Relaxed structures: P21/m Ta2Se3(10-1) on I-42m NiSi3P4(100)

3 cells of Ta2Se3(10-1) on 2 of NiSi3P4(100), with [101] along [010]; the film is strained by +4.0% and +0.9% in the plane and −1.7% along its normal. The learned potential PET-MAD placed the film on the substrate, for up to three pairs of terminations. DFT then relaxed up to 6 Å on each side of the interface, with the rest of the substrate held and the rest of the film rigid, and the same atoms of each slab alone.

The interface (18 Ni, 72 P, 36 Se, 54 Si and 24 Ta atoms), relaxed in r2SCAN+rVV10:
204
Lattice="10.3096 0 0 0 10.3379 0 0 0 48" pbc="T T F"
P 0.665 3.817 6.944
P 5.82 3.817 6.944
P 4.309 2.112 6.966
P 9.464 2.112 6.966
Si 2.992 7.216 7.897
Si 8.147 7.216 7.897
Si 2.526 2.878 8.123
Si 7.68 2.878 8.123
Si 4.815 5.405 8.321
Si 9.97 5.405 8.321
Ni 4.633 0.559 8.459
Ni 9.788 0.559 8.459
P 3.951 8.951 9.236
P 9.106 8.951 9.236
P 1.307 1.265 9.261
P 6.462 1.265 9.261
P 1.39 6.361 9.447
P 6.545 6.361 9.447
P 3.64 4.067 9.722
P 8.795 4.067 9.722
Si 5.049 2.52 10.597
Si 10.204 2.52 10.597
Si 2.655 10.29 10.554
Si 7.809 10.29 10.554
Si 0.144 7.797 10.651
Si 5.299 7.797 10.651
Ni 2.431 5.259 11.012
Ni 7.586 5.259 11.012
P 3.898 6.489 11.949
P 9.053 6.489 11.949
P 3.894 1.187 12.002
P 9.049 1.187 12.002
P 1.215 3.823 11.97
P 6.37 3.823 11.97
P 1.304 9.158 12.014
P 6.459 9.158 12.014
Ni 0 0 13.261
Ni 5.155 0 13.261
Si 2.577 2.584 13.261
Si 7.732 2.584 13.261
Si 0 5.169 13.261
Si 5.155 5.169 13.261
Si 2.577 7.753 13.261
Si 7.732 7.753 13.261
P 1.245 1.228 14.506
P 6.4 1.228 14.506
P 3.91 9.11 14.506
P 9.064 9.11 14.506
P 3.823 3.942 14.593
P 8.977 3.942 14.593
P 1.332 6.396 14.593
P 6.487 6.396 14.593
Si 2.577 0 15.838
Si 7.732 0 15.838
Si 0 2.584 15.838
Si 5.155 2.584 15.838
Ni 2.577 5.169 15.838
Ni 7.732 5.169 15.838
Si 0 7.753 15.838
Si 5.155 7.753 15.838
P 1.332 3.942 17.083
P 6.487 3.942 17.083
P 3.823 6.396 17.083
P 8.977 6.396 17.083
P 3.91 1.228 17.17
P 9.064 1.228 17.17
P 1.245 9.11 17.17
P 6.4 9.11 17.17
Ni 0 0 18.415
Ni 5.155 0 18.415
Si 2.577 2.584 18.415
Si 7.732 2.584 18.415
Si 0 5.169 18.415
Si 5.155 5.169 18.415
Si 2.577 7.753 18.415
Si 7.732 7.753 18.415
P 1.245 1.228 19.661
P 6.4 1.228 19.661
P 3.823 3.942 19.748
P 8.977 3.942 19.748
P 1.332 6.396 19.748
P 6.487 6.396 19.748
P 3.91 9.11 19.661
P 9.064 9.11 19.661
Si 2.577 0 20.993
Si 7.732 0 20.993
Si 0 2.584 20.993
Si 5.155 2.584 20.993
Ni 2.577 5.169 20.993
Ni 7.732 5.169 20.993
Si 0 7.753 20.993
Si 5.155 7.753 20.993
P 1.332 3.942 22.238
P 6.487 3.942 22.238
P 3.823 6.396 22.238
P 8.977 6.396 22.238
P 3.91 1.228 22.325
P 9.064 1.228 22.325
P 1.245 9.11 22.325
P 6.4 9.11 22.325
Ni 0 0 23.57
Ni 5.155 0 23.57
Si 2.577 2.584 23.57
Si 7.732 2.584 23.57
Si 0 5.169 23.57
Si 5.155 5.169 23.57
Si 2.577 7.753 23.57
Si 7.732 7.753 23.57
P 1.281 1.195 24.792
P 6.47 1.155 24.816
P 3.9 9.122 24.831
P 8.95 9.209 24.82
P 3.814 3.938 24.865
P 8.942 3.947 24.941
P 1.327 6.445 24.904
P 6.447 6.419 24.93
Si 5.163 2.52 25.989
Si 0.049 7.984 26.047
Si 10.295 2.483 26.102
Ni 2.548 5.134 26.089
Si 5.045 7.735 26.226
Si 2.546 10.294 26.23
Ni 7.72 5.238 26.275
Si 7.579 10.224 26.405
P 1.364 3.772 27.274
P 6.419 3.83 27.288
P 9.303 6.452 27.26
P 4.029 1.236 27.42
P 9.155 1.146 27.548
P 3.739 6.331 27.47
P 1.384 8.96 27.556
P 6.5 8.644 27.663
Ni 5.699 0.201 28.281
Si 7.454 6.103 28.455
Ni 0.612 0.366 28.558
Si 7.796 2.642 28.646
Si 0.361 5.284 28.574
Si 2.645 2.571 28.684
Si 5.181 5.149 28.69
Si 2.357 6.448 29.467
P 8.77 4.481 29.601
P 6.283 1.519 29.794
P 2.057 0.879 29.977
P 3.363 4.348 29.957
Se 7.707 7.529 31.696
Se 7.629 0.56 31.757
Se 0.56 9.218 31.759
Se 0.595 2.391 31.871
Se 0.576 5.725 31.99
Se 4.459 9.208 32.105
Se 7.533 4.081 32.17
Se 4.577 2.291 32.33
Se 4.556 5.884 32.324
Ta 2.588 0.626 32.489
Ta 2.531 7.511 32.5
Ta 2.709 4.085 32.582
Ta 9.624 0.647 33.398
Ta 9.554 7.701 33.44
Ta 9.601 3.823 33.544
Ta 6.948 2.076 33.642
Ta 6.845 6.14 33.647
Ta 6.872 9.146 33.588
Ta 3.552 9.23 34.562
Ta 3.567 2.355 34.689
Ta 3.543 5.802 34.682
Se 1.662 0.619 34.899
Se 1.64 7.542 34.917
Se 1.667 4.055 34.976
Se 8.894 5.811 35.094
Se 8.856 9.285 35.224
Se 8.856 2.226 35.306
Se 5.564 0.593 35.359
Se 5.541 4.097 35.393
Se 5.545 7.56 35.39
Se 3.404 2.347 37.689
Se 3.404 5.793 37.689
Se 3.404 9.239 37.689
Se 0.151 0.627 37.774
Se 0.151 4.073 37.774
Se 0.151 7.519 37.774
Se 7.413 2.348 37.968
Se 7.413 5.794 37.968
Se 7.413 9.24 37.968
Ta 5.475 0.627 38.28
Ta 5.475 4.072 38.28
Ta 5.475 7.519 38.28
Ta 2.098 0.623 39.396
Ta 2.098 4.069 39.396
Ta 2.098 7.515 39.396
Ta 9.837 2.351 39.541
Ta 9.837 5.797 39.541
Ta 9.837 9.243 39.541
Ta 6.479 2.343 40.288
Ta 6.479 5.789 40.288
Ta 6.479 9.235 40.288
Se 4.621 0.622 40.788
Se 4.621 4.068 40.788
Se 4.621 7.514 40.788
Se 8.413 0.624 41.048
Se 8.413 4.07 41.048
Se 8.413 7.516 41.048
Se 1.48 2.342 41.193
Se 1.48 5.788 41.193
Se 1.48 9.234 41.193

The strained slab of P21/m Ta2Se3(10-1) alone (36 Se and 24 Ta atoms), relaxed in r2SCAN+rVV10:
60
Lattice="10.3096 0 0 0 10.3379 0 0 0 23.04" pbc="T T F"
Se 6.046 2.188 6.766
Se 9.388 7.369 6.758
Se 9.483 0.371 6.899
Se 6.121 5.602 6.931
Se 6.116 9.103 6.903
Se 9.518 3.985 6.978
Se 2.301 2.179 7.278
Se 2.361 5.674 7.288
Se 2.364 9.044 7.282
Ta 4.193 0.462 7.737
Ta 4.187 3.911 7.741
Ta 4.273 7.358 7.755
Ta 7.448 0.704 8.405
Ta 7.443 3.64 8.415
Ta 7.569 7.388 8.508
Ta 10.136 2.12 8.568
Ta -0.001 5.944 8.678
Ta 10.302 8.816 8.677
Ta 3.228 2.193 9.749
Ta 3.279 5.643 9.764
Ta 3.28 9.075 9.758
Se 5.158 0.496 10.07
Se 5.159 3.884 10.07
Se 8.234 5.562 10.106
Se 5.2 7.363 10.099
Se 8.24 9.162 10.137
Se 8.299 2.173 10.276
Se 1.217 0.447 10.375
Se 1.229 3.946 10.378
Se 1.251 7.367 10.484
Se 3.376 2.199 12.74
Se 3.376 5.645 12.74
Se 3.376 9.091 12.74
Se 6.629 0.473 12.825
Se 6.629 3.919 12.825
Se 6.629 7.365 12.825
Se 9.677 2.197 13.019
Se 9.677 5.643 13.019
Se 9.677 9.089 13.019
Ta 1.305 0.473 13.331
Ta 1.305 3.919 13.331
Ta 1.305 7.365 13.331
Ta 4.682 0.477 14.447
Ta 4.682 3.923 14.447
Ta 4.682 7.369 14.447
Ta 7.253 2.195 14.592
Ta 7.253 5.641 14.592
Ta 7.253 9.087 14.592
Ta 0.302 2.203 15.339
Ta 0.302 5.649 15.339
Ta 0.302 9.095 15.339
Se 2.159 0.478 15.839
Se 2.159 3.924 15.839
Se 2.159 7.37 15.839
Se 8.677 0.476 16.099
Se 8.677 3.922 16.099
Se 8.677 7.368 16.099
Se 5.301 2.204 16.244
Se 5.301 5.65 16.244
Se 5.301 9.095 16.244

The interface (18 Ni, 72 P, 36 Se, 54 Si and 24 Ta atoms), relaxed in r2SCAN+rVV10:
204
Lattice="10.3096 0 0 0 10.3379 0 0 0 48" pbc="T T F"
P 1.704 4.576 6.951
P 6.859 4.576 6.951
P 3.296 6.228 7.015
P 8.451 6.228 7.015
Si 2.792 2.784 8.007
Si 7.947 2.784 8.007
Si 5.099 5.339 8.283
Si 10.254 5.339 8.283
Si 2.261 7.88 8.353
Si 7.415 7.88 8.353
Ni 0.871 9.695 8.683
Ni 6.026 9.695 8.683
P 1.3 1.422 9.242
P 6.455 1.422 9.242
P 4.037 9.041 9.342
P 9.192 9.041 9.342
P 3.863 3.975 9.616
P 9.018 3.975 9.616
P 1.308 6.384 9.764
P 6.463 6.384 9.764
Si 2.551 10.32 10.529
Si 7.705 10.32 10.529
Si 5.148 2.533 10.741
Si 10.303 2.533 10.741
Si 0.029 7.822 10.85
Si 5.184 7.822 10.85
Ni 2.603 5.135 10.93
Ni 7.757 5.135 10.93
P 1.305 3.881 12.04
P 6.46 3.881 12.04
P 3.869 1.187 12.056
P 9.023 1.187 12.056
P 3.838 6.439 12.06
P 8.993 6.439 12.06
P 1.314 9.171 12.108
P 6.469 9.171 12.108
Ni 0 0 13.348
Ni 5.155 0 13.348
Si 2.577 2.584 13.348
Si 7.732 2.584 13.348
Si 0 5.169 13.348
Si 5.155 5.169 13.348
Si 2.577 7.753 13.348
Si 7.732 7.753 13.348
P 1.245 1.228 14.593
P 6.4 1.228 14.593
P 3.91 9.11 14.593
P 9.064 9.11 14.593
P 3.823 3.942 14.68
P 8.977 3.942 14.68
P 1.332 6.396 14.68
P 6.487 6.396 14.68
Si 2.577 0 15.925
Si 7.732 0 15.925
Si 0 2.584 15.925
Si 5.155 2.584 15.925
Ni 2.577 5.169 15.925
Ni 7.732 5.169 15.925
Si 0 7.753 15.925
Si 5.155 7.753 15.925
P 1.332 3.942 17.17
P 6.487 3.942 17.17
P 3.823 6.396 17.17
P 8.977 6.396 17.17
P 3.91 1.228 17.257
P 9.064 1.228 17.257
P 1.245 9.11 17.257
P 6.4 9.11 17.257
Ni 0 0 18.503
Ni 5.155 0 18.503
Si 2.577 2.584 18.503
Si 7.732 2.584 18.503
Si 0 5.169 18.503
Si 5.155 5.169 18.503
Si 2.577 7.753 18.503
Si 7.732 7.753 18.503
P 1.245 1.228 19.748
P 6.4 1.228 19.748
P 3.91 9.11 19.748
P 9.064 9.11 19.748
P 3.823 3.942 19.835
P 8.977 3.942 19.835
P 1.332 6.396 19.835
P 6.487 6.396 19.835
Si 2.577 0 21.08
Si 7.732 0 21.08
Si 0 2.584 21.08
Si 5.155 2.584 21.08
Ni 2.577 5.169 21.08
Ni 7.732 5.169 21.08
Si 0 7.753 21.08
Si 5.155 7.753 21.08
P 1.332 3.942 22.325
P 6.487 3.942 22.325
P 3.823 6.396 22.325
P 8.977 6.396 22.325
P 3.91 1.228 22.412
P 9.064 1.228 22.412
P 1.245 9.11 22.412
P 6.4 9.11 22.412
Ni 0 0 23.657
Ni 5.155 0 23.657
Si 2.577 2.584 23.657
Si 7.732 2.584 23.657
Si 0 5.169 23.657
Si 5.155 5.169 23.657
Si 2.577 7.753 23.657
Si 7.732 7.753 23.657
P 1.283 1.171 24.914
P 6.379 1.245 24.931
P 1.275 6.457 24.939
P 3.89 9.142 24.924
P 9.022 9.17 24.902
P 3.899 3.812 24.966
P 8.95 3.931 25.005
P 6.516 6.394 24.973
Ni 2.534 5.088 25.952
Si 10.274 2.499 26.179
Si 5.226 7.805 26.186
Si 10.286 7.824 26.206
Si 7.686 0.04 26.296
Ni 7.718 5.179 26.265
Si 5.163 2.527 26.399
Si 2.577 10.326 26.379
P 3.802 6.354 27.075
P 1.377 3.81 27.242
P 8.987 6.495 27.456
P 6.377 4.088 27.58
P 6.492 9.029 27.638
P 8.994 1.29 27.663
P 1.179 9.083 27.712
P 3.902 1.131 27.835
Si 0.158 5.149 28.532
Si 2.857 7.711 28.584
Si 8.496 8.402 28.749
Ni 4.593 9.377 28.705
Si 4.945 5.518 28.789
Ni 9.933 10.065 28.834
Si 2.253 2.476 28.904
Si 7.684 2.753 28.879
P 8.73 4.493 29.761
P 1.778 6.043 29.758
P 3.365 4.352 29.918
P 4.694 7.52 29.965
Se 9.584 0.419 31.554
Se 9.556 7.393 31.735
Se 6.248 2.23 31.774
Se 6.351 9.199 31.815
Se 6.302 5.629 31.945
Se 9.605 3.958 31.991
Se 2.367 2.177 32.243
Se 2.432 9.108 32.167
Se 2.36 5.778 32.512
Ta 4.296 0.475 32.622
Ta 4.206 4.015 32.557
Ta 4.387 7.417 32.559
Ta 7.711 0.521 33.347
Ta 7.653 7.574 33.43
Ta 10.258 1.951 33.499
Ta 7.596 3.691 33.458
Ta 10.256 9.144 33.535
Ta 10.299 5.905 33.655
Ta 3.342 9.138 34.64
Ta 3.319 2.209 34.66
Ta 3.38 5.667 34.797
Se 5.246 0.52 34.968
Se 5.248 3.907 34.955
Se 5.27 7.439 34.976
Se 8.238 5.661 35.084
Se 8.383 2.141 35.234
Se 8.332 9.178 35.22
Se 1.288 0.488 35.316
Se 1.314 3.96 35.343
Se 1.305 7.425 35.368
Se 3.453 2.237 37.676
Se 3.453 5.683 37.676
Se 3.453 9.129 37.676
Se 6.707 0.511 37.761
Se 6.707 3.957 37.761
Se 6.707 7.403 37.761
Se 9.754 2.235 37.954
Se 9.754 5.681 37.954
Se 9.754 9.127 37.954
Ta 1.383 0.511 38.266
Ta 1.383 3.957 38.266
Ta 1.383 7.403 38.266
Ta 4.76 0.515 39.382
Ta 4.76 3.961 39.382
Ta 4.76 7.407 39.382
Ta 7.33 2.233 39.527
Ta 7.33 5.679 39.527
Ta 7.33 9.125 39.527
Ta 0.379 2.241 40.275
Ta 0.379 5.687 40.275
Ta 0.379 9.133 40.275
Se 2.236 0.516 40.774
Se 2.236 3.962 40.774
Se 2.236 7.408 40.774
Se 8.754 0.514 41.035
Se 8.754 3.96 41.035
Se 8.754 7.406 41.035
Se 5.378 2.242 41.179
Se 5.378 5.688 41.179
Se 5.378 9.133 41.179
